Relaxed point defects in Y2Ti3O8Cl2 (Pbcn)

Each is one defect in a periodic cell, named by the atoms that it adds and removes. Nearby atoms may have rearranged, and its site needn't be the most stable one. Unless it was free, the lattice is the bulk crystal's, which may come from another functional.

Cl in place of one Y atom (Cl17O64Ti24Y15, charge -4), loosely relaxed in r2SCAN:
120
Lattice="0 0 -9.8684 0 -11.2032 0 -14.9211 0 0" pbc="T T T"
Cl -13.918 -2.005 -9.761
Cl -8.703 -6.69 -9.723
Y -9.957 -4.132 -9.7
O -6.203 -9.04 -9.515
O -1.134 -5.978 -9.538
O -6.286 -0.499 -9.543
O -1.388 -3.432 -9.446
Ti -12.521 -6.66 -9.211
Ti -9.829 -0.956 -9.185
O -3.939 -10.814 -8.979
O -3.553 -5.224 -9.001
O -3.267 -7.864 -8.714
Ti -14.824 -4.312 -8.727
O -4.157 -2.306 -8.688
Ti -7.43 -10.103 -8.607
O -10.742 -2.385 -8.564
O -11.577 -7.855 -8.424
O -11.426 -5.183 -8.303
O -10.886 -10.977 -8.194
Ti -2.358 -6.441 -8.049
Ti -5.06 -0.904 -8.02
O -8.643 -9.069 -7.703
O -13.803 -6.019 -7.748
Y -2.533 -9.662 -7.603
O -8.5 -0.532 -7.648
Cl -6.173 -6.703 -7.511
Y -4.918 -4.081 -7.531
O -13.74 -3.432 -7.487
Cl -1.3 -1.12 -7.543
Y -12.342 -1.473 -7.268
Cl -13.581 -10.253 -7.195
Y -9.974 -7.152 -7.223
Cl -8.698 -4.52 -7.25
O -6.292 -10.671 -7.075
O -1.203 -7.705 -7.076
O -1.131 -5.042 -7.084
O -6.22 -2.154 -7.041
Ti -9.868 -10.351 -6.751
Ti -12.458 -4.678 -6.792
O -3.502 -5.955 -6.532
O -3.97 -0.395 -6.507
O -4.154 -8.879 -6.245
Ti -14.886 -6.617 -6.228
O -3.313 -3.278 -6.233
O -10.73 -8.936 -6.058
O -11.547 -3.277 -6.104
Ti -7.456 -1.106 -6.115
O -11.368 -5.957 -5.789
O -10.937 -0.419 -5.744
Ti -2.366 -4.666 -5.589
Ti -5.04 -10.284 -5.546
O -13.583 -7.652 -5.483
O -8.557 -10.717 -5.202
Cl -1.425 -10.211 -5.242
O -13.775 -5.064 -5.219
O -8.644 -2.166 -5.223
Y -4.899 -7.108 -5.075
Y -2.545 -1.504 -5.076
Cl -6.197 -4.503 -5.042
Y -12.429 -9.714 -4.782
Cl -8.697 -6.72 -4.791
Y -9.989 -4.083 -4.776
O -6.225 -9.053 -4.582
O -1.124 -6.09 -4.619
O -1.21 -3.42 -4.609
Cl -13.598 -1.066 -4.644
O -6.29 -0.518 -4.611
Ti -12.519 -6.508 -4.315
Ti -9.866 -0.893 -4.205
O -3.529 -5.178 -4.079
O -3.943 -10.79 -4.022
O -3.254 -7.873 -3.804
O -4.148 -2.299 -3.758
Ti -7.463 -10.117 -3.663
Ti -14.882 -4.471 -3.702
O -11.639 -7.91 -3.632
O -10.736 -2.321 -3.602
O -10.972 -10.798 -3.295
O -11.39 -5.237 -3.343
Cl -14.575 -9.099 -3.217
Ti -2.41 -6.431 -3.111
Ti -5.037 -0.888 -3.079
O -8.658 -9.078 -2.8
O -13.813 -6.081 -2.789
O -13.667 -3.463 -2.801
O -8.532 -0.527 -2.742
Y -2.369 -9.599 -2.635
Cl -6.191 -6.727 -2.583
Y -4.928 -4.073 -2.595
Cl -1.271 -1.042 -2.61
Y -9.998 -7.155 -2.318
Cl -8.695 -4.514 -2.342
O -1.165 -4.986 -2.178
Y -12.369 -1.512 -2.155
O -6.29 -10.665 -2.145
O -6.215 -2.142 -2.116
O -1.489 -7.568 -1.892
Ti -12.477 -4.738 -1.82
Ti -9.92 -10.294 -1.715
O -3.596 -5.873 -1.62
O -3.955 -0.401 -1.561
O -4.105 -8.881 -1.302
O -3.332 -3.233 -1.299
Ti -0.023 -6.625 -1.219
O -11.516 -3.384 -1.181
Ti -7.453 -1.114 -1.181
Cl -13.118 -10.56 -1.051
O -10.589 -8.834 -1.114
O -11.442 -6.063 -0.88
O -10.641 -0.715 -0.937
Ti -5.021 -10.273 -0.649
Ti -2.43 -4.646 -0.641
O -13.857 -7.63 -0.28
O -13.812 -5.007 -0.339
O -8.53 -10.705 -0.243
O -8.496 -2.234 -0.225
Cl -1.26 -10.136 -0.126
Y -4.883 -7.089 -0.142
Cl -6.201 -4.505 -0.105
Y -2.523 -1.475 -0.124

Cl in place of one Y atom (Cl17O64Ti24Y15, charge +3, atomic moments summing to 0.8 μB), loosely relaxed in r2SCAN:
120
Lattice="0 0 -9.8684 0 -11.2032 0 -14.9211 0 0" pbc="T T T"
Cl -8.766 -6.727 -9.763
Cl -13.752 -1.237 -9.794
Y -10.04 -4.133 -9.702
O -1.128 -6.096 -9.568
O -6.236 -9.052 -9.525
O -1.247 -3.449 -9.5
O -6.321 -0.521 -9.55
Cl -11.659 -9.375 -9.407
Ti -12.709 -6.404 -9.354
Ti -9.745 -0.997 -9.268
O -3.942 -10.821 -8.983
O -3.521 -5.229 -9.005
O -3.315 -7.92 -8.697
O -4.146 -2.305 -8.675
O -10.871 -10.347 -8.568
Ti -7.456 -10.076 -8.646
O -11.575 -8.095 -8.636
Ti -0.075 -4.498 -8.598
O -10.824 -2.216 -8.551
O -11.383 -5.398 -8.258
Ti -2.423 -6.517 -8.051
Ti -5.031 -0.904 -8.027
O -8.626 -8.971 -7.706
O -13.789 -6.165 -7.716
O -13.707 -3.514 -7.724
O -8.672 -0.417 -7.68
Y -2.507 -9.69 -7.526
Cl -6.23 -6.693 -7.505
Y -4.944 -4.112 -7.54
Cl -1.252 -1.109 -7.494
Cl -13.555 -10.197 -7.297
Cl -8.726 -4.446 -7.28
Y -12.565 -1.604 -7.27
Y -9.869 -6.993 -7.197
O -6.363 -10.692 -7.084
O -1.225 -7.754 -7.064
O -1.129 -5.096 -7.086
O -6.271 -2.138 -7.061
Ti -12.501 -4.775 -6.746
Ti -9.701 -10.149 -6.605
O -3.521 -5.972 -6.538
O -3.964 -0.368 -6.51
O -4.178 -8.878 -6.226
Ti -0.018 -6.723 -6.163
O -3.317 -3.285 -6.224
Ti -7.426 -1.074 -6.172
O -10.754 -8.797 -6.111
O -11.614 -3.337 -6.145
O -10.952 -0.297 -5.955
O -11.382 -6.011 -5.768
Ti -5.064 -10.273 -5.573
Ti -2.425 -4.69 -5.576
O -13.684 -7.773 -5.282
O -8.711 -2.094 -5.286
O -8.611 -10.593 -5.161
O -13.779 -5.124 -5.244
Cl -1.266 -10.108 -5.059
Y -4.958 -7.072 -5.07
Y -2.508 -1.507 -5.085
Cl -6.208 -4.461 -5.036
Y -12.449 -9.708 -4.861
Cl -8.672 -6.69 -4.797
Y -9.992 -4.085 -4.803
Cl -13.638 -1.123 -4.81
O -6.265 -9.026 -4.55
O -1.131 -6.124 -4.633
O -1.218 -3.456 -4.593
O -6.376 -0.476 -4.608
Ti -9.946 -0.929 -4.403
Ti -12.527 -6.57 -4.269
O -3.967 -10.803 -4.06
O -3.525 -5.219 -4.07
O -3.34 -7.909 -3.763
O -4.141 -2.294 -3.757
Ti -0.006 -4.517 -3.723
O -10.837 -2.296 -3.709
Ti -7.441 -10.042 -3.628
O -11.611 -7.948 -3.548
O -11.02 -10.831 -3.346
O -11.385 -5.247 -3.345
Ti -2.436 -6.509 -3.128
Ti -5.03 -0.893 -3.119
O -13.789 -6.12 -2.785
O -13.693 -3.466 -2.819
O -8.638 -0.536 -2.764
O -8.788 -9.075 -2.7
Y -2.517 -9.689 -2.614
Cl -6.221 -6.699 -2.566
Y -4.937 -4.1 -2.596
Cl -1.214 -1.083 -2.59
Cl -13.77 -10.109 -2.452
Y -9.951 -7.022 -2.367
Cl -8.758 -4.468 -2.324
Y -12.442 -1.496 -2.299
O -1.121 -5.097 -2.166
O -6.362 -10.695 -2.129
O -1.251 -7.77 -2.149
O -6.238 -2.145 -2.126
Ti -9.828 -10.538 -1.914
Ti -12.499 -4.68 -1.894
O -3.523 -5.965 -1.605
O -3.945 -0.37 -1.597
O -4.14 -8.882 -1.286
Ti -0.063 -6.702 -1.287
O -3.295 -3.271 -1.302
O -11.603 -3.304 -1.179
Ti -7.369 -1.097 -1.196
O -11.441 -6.017 -0.887
O -10.841 -0.565 -0.922
O -10.86 -9.05 -0.777
Ti -2.424 -4.694 -0.65
Ti -5.014 -10.279 -0.623
O -13.718 -7.673 -0.381
O -8.569 -10.701 -0.302
O -13.766 -5.057 -0.287
O -8.627 -2.186 -0.259
Cl -1.24 -10.141 -0.115
Y -4.948 -7.079 -0.135
Cl -6.208 -4.485 -0.109
Y -2.504 -1.502 -0.12

Cl in place of one Y atom (Cl17O64Ti24Y15, charge +1, atomic moments summing to 0.9 μB), loosely relaxed in r2SCAN:
120
Lattice="0 0 -9.8684 0 -11.2032 0 -14.9211 0 0" pbc="T T T"
Cl -8.767 -6.758 -9.774
Cl -13.716 -1.29 -9.815
Y -9.986 -4.134 -9.73
Cl -11.796 -9.273 -9.64
O -1.136 -6.056 -9.57
O -6.251 -9.057 -9.512
O -1.258 -3.422 -9.503
O -6.313 -0.522 -9.534
Ti -12.709 -6.34 -9.351
Ti -9.815 -0.987 -9.196
O -3.953 -10.802 -8.972
O -3.531 -5.21 -9.002
O -11.629 -8.071 -8.718
O -3.314 -7.895 -8.693
O -4.137 -2.296 -8.676
Ti -7.452 -10.113 -8.617
Ti -0.059 -4.445 -8.595
O -10.762 -2.369 -8.577
O -11.377 -5.386 -8.263
O -10.889 -10.906 -8.203
Ti -2.417 -6.491 -8.057
Ti -5.022 -0.898 -8.014
O -8.687 -9.044 -7.735
O -13.8 -6.122 -7.722
O -13.699 -3.474 -7.709
O -8.557 -0.522 -7.658
Y -2.503 -9.676 -7.533
Cl -6.219 -6.705 -7.513
Y -4.936 -4.085 -7.532
Cl -1.261 -1.083 -7.5
Cl -13.586 -10.128 -7.301
Cl -8.706 -4.508 -7.288
Y -12.447 -1.483 -7.342
Y -9.929 -7.072 -7.208
O -6.332 -10.68 -7.069
O -1.225 -7.725 -7.069
O -1.133 -5.064 -7.091
O -6.23 -2.139 -7.033
Ti -12.493 -4.717 -6.756
Ti -9.819 -10.259 -6.692
O -3.518 -5.958 -6.538
O -3.947 -0.358 -6.499
O -4.165 -8.872 -6.218
Ti -0.014 -6.692 -6.167
O -11.582 -3.314 -6.156
O -3.319 -3.27 -6.216
O -10.789 -8.856 -6.144
Ti -7.434 -1.09 -6.148
O -11.392 -6.005 -5.789
O -10.974 -0.364 -5.806
Ti -5.046 -10.272 -5.559
Ti -2.423 -4.671 -5.574
O -13.701 -7.748 -5.281
O -13.776 -5.092 -5.251
O -8.676 -2.143 -5.251
O -8.605 -10.658 -5.186
Y -4.948 -7.08 -5.075
Y -2.504 -1.487 -5.058
Cl -1.268 -10.074 -5.048
Cl -6.216 -4.485 -5.041
Cl -13.649 -1.164 -4.862
Y -12.478 -9.741 -4.825
Cl -8.685 -6.729 -4.824
Y -9.987 -4.08 -4.814
O -6.269 -9.026 -4.564
O -1.134 -6.107 -4.638
O -1.217 -3.447 -4.602
O -6.355 -0.47 -4.59
Ti -12.524 -6.55 -4.293
Ti -9.911 -0.951 -4.338
O -3.529 -5.203 -4.07
O -3.958 -10.798 -4.042
O -3.34 -7.897 -3.758
O -4.158 -2.288 -3.76
Ti -7.452 -10.069 -3.667
Ti -14.915 -4.494 -3.723
O -10.815 -2.323 -3.67
O -11.597 -7.929 -3.611
O -11.375 -5.24 -3.362
O -10.983 -10.848 -3.309
Ti -2.44 -6.496 -3.127
Ti -5.043 -0.888 -3.098
O -13.793 -6.093 -2.797
O -13.693 -3.445 -2.819
O -8.769 -9.089 -2.709
O -8.614 -0.552 -2.731
Y -2.5 -9.687 -2.594
Cl -6.215 -6.699 -2.569
Y -4.941 -4.077 -2.599
Cl -1.276 -1.101 -2.588
Cl -13.688 -10.088 -2.452
Y -9.976 -7.054 -2.389
Cl -8.722 -4.516 -2.357
Y -12.458 -1.442 -2.293
O -1.255 -7.737 -2.152
O -1.135 -5.061 -2.175
O -6.354 -10.683 -2.137
O -6.233 -2.149 -2.116
Ti -9.806 -10.538 -1.88
Ti -12.475 -4.647 -1.905
O -3.527 -5.954 -1.602
O -3.958 -0.366 -1.578
O -4.152 -8.878 -1.285
Ti -0.067 -6.652 -1.298
O -3.324 -3.263 -1.288
O -11.553 -3.305 -1.208
Ti -7.4 -1.128 -1.159
O -10.867 -8.969 -0.966
O -11.443 -6.005 -0.903
O -10.854 -0.533 -0.88
Ti -5.04 -10.275 -0.627
Ti -2.431 -4.669 -0.646
O -13.762 -7.598 -0.359
O -8.576 -10.721 -0.268
O -13.768 -4.996 -0.297
O -8.602 -2.205 -0.278
Cl -1.27 -10.099 -0.116
Y -4.942 -7.093 -0.132
Cl -6.224 -4.5 -0.102
Y -2.498 -1.475 -0.128

Cl in place of one Y atom (Cl17O64Ti24Y15, charge -1, atomic moments summing to 0.9 μB), loosely relaxed in r2SCAN:
120
Lattice="0 0 -9.8684 0 -11.2032 0 -14.9211 0 0" pbc="T T T"
Cl -13.675 -1.056 -9.813
Cl -8.671 -6.671 -9.748
Y -9.956 -4.064 -9.746
O -1.141 -6.146 -9.584
O -6.318 -0.525 -9.556
O -6.226 -9.059 -9.517
O -1.214 -3.483 -9.547
Ti -12.368 -6.497 -9.167
Ti -9.89 -0.89 -9.232
O -3.975 -10.834 -8.976
O -3.512 -5.234 -8.98
O -3.319 -7.927 -8.682
Ti -14.889 -4.52 -8.652
O -4.149 -2.329 -8.681
Ti -7.45 -10.123 -8.621
O -10.764 -2.332 -8.595
O -11.487 -7.787 -8.468
O -11.4 -5.111 -8.288
O -10.917 -10.913 -8.201
Ti -2.396 -6.538 -8.034
Ti -5.063 -0.921 -8.03
O -13.706 -3.437 -7.78
O -8.624 -9.056 -7.717
O -13.769 -6.106 -7.715
O -8.532 -0.52 -7.678
Y -2.556 -9.727 -7.524
Cl -6.194 -6.71 -7.504
Y -4.946 -4.092 -7.525
Cl -1.269 -1.112 -7.532
Cl -8.701 -4.481 -7.279
Y -12.361 -1.416 -7.324
Cl -13.63 -10.137 -7.182
Y -9.863 -7.121 -7.228
O -6.304 -10.698 -7.081
O -1.197 -7.762 -7.08
O -1.121 -5.094 -7.114
O -6.233 -2.167 -7.047
Ti -9.848 -10.322 -6.773
Ti -12.496 -4.636 -6.776
O -3.495 -6.008 -6.52
O -3.943 -0.389 -6.52
O -4.154 -8.902 -6.214
Ti -14.893 -6.698 -6.19
O -3.31 -3.308 -6.226
O -10.69 -8.883 -6.088
O -11.605 -3.242 -6.122
Ti -7.469 -1.111 -6.149
O -11.382 -5.936 -5.824
O -10.965 -0.353 -5.756
Ti -5.069 -10.309 -5.559
Ti -2.388 -4.707 -5.594
O -13.672 -7.723 -5.302
O -13.784 -5.06 -5.255
O -8.685 -2.153 -5.253
O -8.567 -10.711 -5.217
Cl -1.301 -10.122 -5.07
Y -4.953 -7.135 -5.07
Y -2.54 -1.516 -5.069
Cl -6.179 -4.513 -5.046
Y -12.318 -9.692 -4.83
Cl -8.688 -6.67 -4.792
Y -9.993 -4.062 -4.799
Cl -13.646 -1.147 -4.825
O -6.232 -9.067 -4.582
O -1.122 -6.125 -4.641
O -1.219 -3.463 -4.606
O -6.312 -0.538 -4.622
Ti -12.471 -6.493 -4.327
Ti -9.864 -0.883 -4.242
O -3.95 -10.845 -4.054
O -3.504 -5.225 -4.062
O -3.316 -7.921 -3.762
O -4.152 -2.333 -3.753
Ti -7.477 -10.119 -3.67
O -11.582 -7.886 -3.664
Ti -14.885 -4.491 -3.739
O -10.772 -2.302 -3.629
O -11.012 -10.818 -3.298
O -11.419 -5.194 -3.349
Ti -2.429 -6.506 -3.136
Ti -5.07 -0.931 -3.099
O -8.659 -9.057 -2.809
O -13.795 -6.123 -2.795
O -13.715 -3.46 -2.796
O -8.569 -0.521 -2.762
Cl -13.897 -10.059 -2.613
Y -2.558 -9.729 -2.618
Cl -6.19 -6.706 -2.577
Y -4.951 -4.097 -2.595
Cl -1.297 -1.152 -2.599
Cl -8.708 -4.465 -2.367
Y -9.944 -7.114 -2.322
Y -12.373 -1.463 -2.292
O -6.318 -10.693 -2.154
O -1.122 -5.11 -2.161
O -1.214 -7.753 -2.129
O -6.236 -2.163 -2.121
Ti -12.498 -4.699 -1.819
Ti -9.922 -10.25 -1.741
O -3.505 -6 -1.594
O -3.958 -0.396 -1.586
O -4.162 -8.9 -1.299
Ti -0.079 -6.595 -1.327
O -3.331 -3.311 -1.28
O -10.69 -8.814 -1.198
O -11.622 -3.292 -1.174
Ti -7.477 -1.109 -1.217
O -11.361 -5.957 -0.876
O -10.839 -0.54 -0.929
Ti -5.066 -10.309 -0.637
Ti -2.436 -4.707 -0.608
O -13.648 -7.773 -0.351
O -8.571 -10.688 -0.274
O -13.796 -5.158 -0.327
O -8.603 -2.181 -0.293
Cl -1.413 -10.146 -0.157
Cl -13.392 -9.384 -0.1
Y -4.941 -7.135 -0.133
Cl -6.176 -4.516 -0.109
Y -2.539 -1.523 -0.132

Cl in place of one Y atom (Cl17O64Ti24Y15, charge -3, atomic moments summing to 0.8 μB), loosely relaxed in r2SCAN:
120
Lattice="0 0 -9.8684 0 -11.2032 0 -14.9211 0 0" pbc="T T T"
Cl -8.7 -6.693 -9.739
Y -9.965 -4.136 -9.708
Cl -13.699 -1.668 -9.722
O -6.213 -9.04 -9.51
O -1.159 -6.029 -9.534
O -1.28 -3.429 -9.484
O -6.288 -0.506 -9.546
Ti -12.514 -6.686 -9.212
Ti -9.843 -0.95 -9.198
O -3.945 -10.812 -8.978
O -3.536 -5.201 -8.984
O -3.308 -7.873 -8.696
Ti -14.882 -4.449 -8.655
O -4.134 -2.302 -8.676
Ti -7.431 -10.114 -8.611
O -10.724 -2.385 -8.56
O -11.551 -7.877 -8.446
O -11.432 -5.202 -8.302
O -10.881 -10.965 -8.197
Ti -2.395 -6.468 -8.028
Ti -5.048 -0.903 -8.017
O -8.63 -9.065 -7.718
O -13.807 -6.087 -7.726
O -8.498 -0.532 -7.66
Y -2.543 -9.669 -7.574
O -13.748 -3.467 -7.594
Cl -6.188 -6.691 -7.502
Y -4.918 -4.077 -7.519
Cl -1.277 -1.108 -7.529
Cl -8.707 -4.518 -7.257
Y -12.35 -1.468 -7.289
Cl -13.561 -10.221 -7.231
Y -9.957 -7.138 -7.243
O -6.29 -10.676 -7.074
O -1.229 -7.723 -7.063
O -1.139 -5.065 -7.081
O -6.212 -2.154 -7.042
Ti -9.839 -10.347 -6.772
Ti -12.47 -4.693 -6.802
O -3.516 -5.955 -6.516
O -3.95 -0.377 -6.507
O -4.161 -8.871 -6.23
Ti -14.9 -6.656 -6.2
O -3.307 -3.274 -6.217
O -10.691 -8.92 -6.081
O -11.58 -3.286 -6.111
Ti -7.449 -1.11 -6.121
O -11.381 -5.968 -5.799
O -10.935 -0.393 -5.75
Ti -2.381 -4.67 -5.564
Ti -5.049 -10.279 -5.55
O -13.629 -7.694 -5.419
O -8.552 -10.72 -5.206
Cl -1.392 -10.156 -5.177
O -13.788 -5.078 -5.229
O -8.653 -2.164 -5.241
Y -4.927 -7.102 -5.062
Y -2.527 -1.495 -5.069
Cl -6.197 -4.488 -5.03
Y -12.351 -9.725 -4.86
Cl -8.698 -6.707 -4.797
Y -10 -4.093 -4.787
Cl -13.601 -1.061 -4.685
O -6.231 -9.051 -4.576
O -1.136 -6.107 -4.611
O -1.208 -3.429 -4.599
O -6.289 -0.523 -4.609
Ti -12.51 -6.509 -4.311
Ti -9.855 -0.89 -4.224
O -3.527 -5.175 -4.064
O -3.946 -10.789 -4.029
O -3.296 -7.876 -3.776
Ti -7.462 -10.117 -3.661
O -11.614 -7.915 -3.663
Ti -14.884 -4.484 -3.697
O -4.127 -2.294 -3.743
O -10.735 -2.324 -3.62
O -10.991 -10.823 -3.292
O -11.406 -5.237 -3.34
Cl -14.366 -9.242 -3.092
Ti -2.419 -6.45 -3.097
Ti -5.036 -0.89 -3.082
O -8.657 -9.073 -2.801
O -13.817 -6.094 -2.784
O -13.67 -3.463 -2.8
O -8.541 -0.53 -2.749
Y -2.48 -9.633 -2.597
Cl -6.196 -6.706 -2.574
Y -4.923 -4.068 -2.582
Cl -1.244 -1.029 -2.595
Y -9.997 -7.148 -2.326
Cl -8.709 -4.508 -2.348
O -1.163 -5.007 -2.167
Y -12.336 -1.538 -2.22
O -6.295 -10.67 -2.143
O -6.206 -2.14 -2.112
O -1.426 -7.622 -1.962
Ti -12.499 -4.747 -1.797
Ti -9.91 -10.286 -1.721
O -3.573 -5.888 -1.597
O -3.93 -0.364 -1.572
O -4.138 -8.866 -1.288
O -3.32 -3.232 -1.276
Cl -13.247 -10.407 -1.199
O -10.641 -8.845 -1.154
Ti -0.032 -6.624 -1.209
O -11.528 -3.379 -1.191
Ti -7.455 -1.111 -1.192
O -11.442 -6.062 -0.878
O -10.739 -0.639 -0.916
Ti -5.038 -10.276 -0.635
Ti -2.419 -4.645 -0.627
O -8.54 -10.707 -0.257
O -13.847 -7.643 -0.303
O -13.823 -5.011 -0.311
O -8.537 -2.217 -0.262
Cl -1.294 -10.116 -0.117
Y -4.916 -7.082 -0.131
Cl -6.197 -4.492 -0.096
Y -2.51 -1.473 -0.115

Cl in place of one Ti atom (Cl17O64Ti23Y16, charge +1), loosely relaxed in r2SCAN:
120
Lattice="0 0 -9.8684 0 -11.2032 0 -14.9211 0 0" pbc="T T T"
Y -12.493 -9.749 -9.854
Cl -8.738 -6.658 -9.773
Y -9.787 -3.941 -9.817
Cl -13.653 -1.137 -9.787
O -6.331 -0.493 -9.571
O -6.238 -9.041 -9.534
O -1.133 -6.138 -9.52
O -1.238 -3.479 -9.476
Cl -12.14 -6.471 -9.262
Ti -9.862 -0.847 -9.243
O -3.946 -10.82 -8.994
O -3.538 -5.238 -8.98
Ti -7.436 -10.097 -8.652
O -3.325 -7.915 -8.672
O -11.528 -7.716 -8.714
O -4.146 -2.304 -8.676
Ti -14.908 -4.567 -8.639
O -10.731 -2.294 -8.614
O -11.372 -5.39 -8.416
O -10.964 -10.755 -8.34
Ti -2.421 -6.51 -8.021
Ti -5.049 -0.901 -8.044
O -13.674 -3.489 -7.764
O -8.652 -9.031 -7.738
O -8.601 -0.489 -7.72
Y -2.52 -9.692 -7.53
Cl -6.252 -6.708 -7.481
O -13.846 -6.073 -7.548
Y -4.939 -4.088 -7.524
Cl -1.251 -1.1 -7.503
Cl -13.632 -10.055 -7.357
Cl -8.804 -4.476 -7.287
Y -12.398 -1.56 -7.303
Y -9.763 -7.121 -7.16
O -6.334 -10.681 -7.104
O -1.173 -5.098 -7.058
O -6.261 -2.141 -7.078
O -1.249 -7.761 -7.029
Ti -9.868 -10.291 -6.801
Ti -12.668 -4.731 -6.62
O -3.552 -5.968 -6.515
O -3.952 -0.371 -6.529
O -4.149 -8.883 -6.215
O -10.78 -8.849 -6.203
O -3.327 -3.281 -6.206
Ti -7.459 -1.089 -6.175
Ti -0.032 -6.713 -6.15
O -11.629 -3.317 -6.148
O -10.975 -0.357 -5.854
O -11.403 -5.961 -5.806
Ti -5.047 -10.285 -5.581
Ti -2.444 -4.697 -5.563
O -8.604 -10.675 -5.255
O -8.699 -2.14 -5.304
O -13.703 -7.742 -5.217
O -13.78 -5.045 -5.142
Y -2.521 -1.498 -5.067
Cl -1.252 -10.104 -5.043
Y -4.925 -7.096 -5.042
Cl -6.212 -4.477 -5.039
Y -12.403 -9.694 -4.853
Cl -13.647 -1.125 -4.87
Cl -8.649 -6.69 -4.805
Y -10.051 -4.086 -4.79
O -6.252 -9.048 -4.598
O -1.128 -6.074 -4.58
O -1.237 -3.435 -4.578
O -6.341 -0.507 -4.635
Ti -9.866 -0.896 -4.327
Ti -12.515 -6.544 -4.233
O -3.95 -10.816 -4.063
O -3.531 -5.233 -4.043
Ti -7.449 -10.113 -3.722
O -11.554 -7.947 -3.677
O -3.31 -7.914 -3.747
Ti -0.111 -4.512 -3.654
O -10.783 -2.307 -3.669
O -4.138 -2.308 -3.745
O -10.973 -10.824 -3.375
O -11.387 -5.313 -3.211
Ti -2.411 -6.525 -3.06
Ti -5.032 -0.9 -3.113
O -8.686 -9.06 -2.823
O -13.795 -6.136 -2.752
O -13.702 -3.443 -2.788
O -8.596 -0.512 -2.793
Y -2.498 -9.685 -2.593
Cl -6.209 -6.708 -2.557
Y -4.926 -4.095 -2.589
Cl -1.27 -1.116 -2.573
Cl -13.674 -10.162 -2.43
Y -9.912 -7.191 -2.375
Cl -8.695 -4.496 -2.403
Y -12.382 -1.524 -2.359
O -6.332 -10.68 -2.17
O -1.233 -7.742 -2.114
O -1.166 -5.047 -2.149
O -6.241 -2.138 -2.136
Ti -9.873 -10.31 -1.85
Ti -12.66 -4.648 -1.83
O -3.523 -5.977 -1.571
O -3.948 -0.376 -1.591
O -4.132 -8.883 -1.279
O -3.322 -3.29 -1.258
Ti -7.424 -1.055 -1.267
O -10.787 -8.907 -1.188
Ti -14.868 -6.759 -1.155
O -11.566 -3.392 -1.161
O -10.979 -0.393 -0.913
O -11.5 -6.184 -0.758
Ti -5.028 -10.286 -0.642
Ti -2.413 -4.687 -0.607
O -13.737 -7.9 -0.427
O -13.877 -5.04 -0.369
O -8.655 -2.097 -0.358
O -8.596 -10.661 -0.322
Cl -1.254 -10.111 -0.104
Y -4.931 -7.098 -0.118
Cl -6.23 -4.469 -0.085
Y -2.511 -1.514 -0.12
